Relaxed structures: Nb(110) on HfO2(001) (baddeleyite structure)

The metal film is strained to fit the substrate, and the learned potential PET-MAD placed it. DFT then relaxed the substrate's upper half and the film's two nearest planes, with the rest of the film rigid.

The substrate's slab alone (24 Hf and 48 O atoms), relaxed in r2SCAN+rVV10:
72
Lattice="0 5.1839 0 -15.2769 0 0 0 0 29.9385" pbc="T T F"
O -13.789 1.514 5.5
O -8.697 1.514 5.5
O -3.605 1.514 5.5
O -11.482 4.166 5.854
O -6.39 4.166 5.854
O -1.298 4.166 5.854
Hf -15.009 0.239 6.414
Hf -9.917 0.239 6.414
Hf -4.824 0.239 6.414
Hf -12.654 2.763 6.657
Hf -7.562 2.763 6.657
Hf -2.47 2.763 6.657
O -11.149 1.546 7.155
O -6.056 1.546 7.155
O -0.964 1.546 7.155
O -14.238 3.871 7.583
O -9.146 3.871 7.583
O -4.054 3.871 7.583
O -13.869 1.202 8.057
O -8.776 1.202 8.057
O -3.684 1.202 8.057
O -11.921 3.508 8.587
O -6.828 3.508 8.587
O -1.736 3.508 8.587
Hf -10.248 2.372 8.974
Hf -5.155 2.372 8.974
Hf -0.063 2.372 8.974
Hf -13.104 4.947 9.362
Hf -8.012 4.947 9.362
Hf -2.92 4.947 9.362
O -11.449 0.927 9.732
O -6.357 0.927 9.732
O -1.264 0.927 9.732
O -14.69 3.844 10.377
O -9.597 3.844 10.377
O -4.505 3.844 10.377
O -14.221 1.32 10.68
O -9.128 1.32 10.68
O -4.036 1.32 10.68
O -12.332 4.242 11.218
O -7.24 4.242 11.218
O -2.148 4.242 11.218
Hf -10.695 0.235 11.625
Hf -5.603 0.235 11.625
Hf -0.511 0.235 11.625
Hf -13.542 2.82 12.008
Hf -8.45 2.82 12.008
Hf -3.358 2.82 12.008
O -11.88 1.668 12.402
O -6.787 1.668 12.402
O -1.695 1.668 12.402
O -15.01 3.987 12.916
O -9.918 3.987 12.916
O -4.825 3.987 12.916
O -14.655 1.32 13.426
O -9.562 1.32 13.426
O -4.47 1.32 13.426
O -12.634 3.656 13.817
O -7.542 3.656 13.817
O -2.449 3.656 13.817
Hf -11.142 2.424 14.332
Hf -6.05 2.424 14.332
Hf -0.957 2.424 14.332
Hf -13.873 4.953 14.572
Hf -8.781 4.953 14.572
Hf -3.688 4.953 14.572
O -12.315 1.029 15.141
O -7.223 1.029 15.141
O -2.131 1.029 15.141
O -15.095 3.678 15.48
O -10.003 3.678 15.48
O -4.911 3.678 15.48

The strained film alone (44 Nb atoms), relaxed in r2SCAN+rVV10:
44
Lattice="0 5.1839 0 -15.2769 0 0 0 0 29.9385" pbc="T T F"
Nb -13.249 0.449 17.439
Nb -10.472 0.921 17.439
Nb -7.694 1.392 17.439
Nb -4.916 1.863 17.439
Nb -2.139 2.334 17.439
Nb -14.638 2.806 17.439
Nb -11.86 3.277 17.439
Nb -9.083 3.748 17.439
Nb -6.305 4.219 17.439
Nb -3.528 4.691 17.439
Nb -0.75 5.162 17.439
Nb -5.611 0.448 19.81
Nb -2.833 0.92 19.81
Nb -0.056 1.391 19.81
Nb -12.555 1.862 19.81
Nb -9.778 2.333 19.81
Nb -7 2.805 19.81
Nb -4.222 3.276 19.81
Nb -1.445 3.747 19.81
Nb -13.944 4.218 19.81
Nb -11.166 4.69 19.81
Nb -8.389 5.161 19.81
Nb -13.25 0.446 22.224
Nb -10.472 0.917 22.224
Nb -7.694 1.388 22.224
Nb -4.917 1.86 22.224
Nb -2.139 2.331 22.224
Nb -14.638 2.802 22.224
Nb -11.861 3.273 22.224
Nb -9.083 3.745 22.224
Nb -6.306 4.216 22.224
Nb -3.528 4.687 22.224
Nb -0.75 5.158 22.224
Nb -5.611 0.446 24.554
Nb -2.834 0.917 24.554
Nb -0.056 1.388 24.554
Nb -12.555 1.86 24.554
Nb -9.778 2.331 24.554
Nb -7 2.802 24.554
Nb -4.222 3.273 24.554
Nb -1.445 3.745 24.554
Nb -13.944 4.216 24.554
Nb -11.166 4.687 24.554
Nb -8.389 5.158 24.554
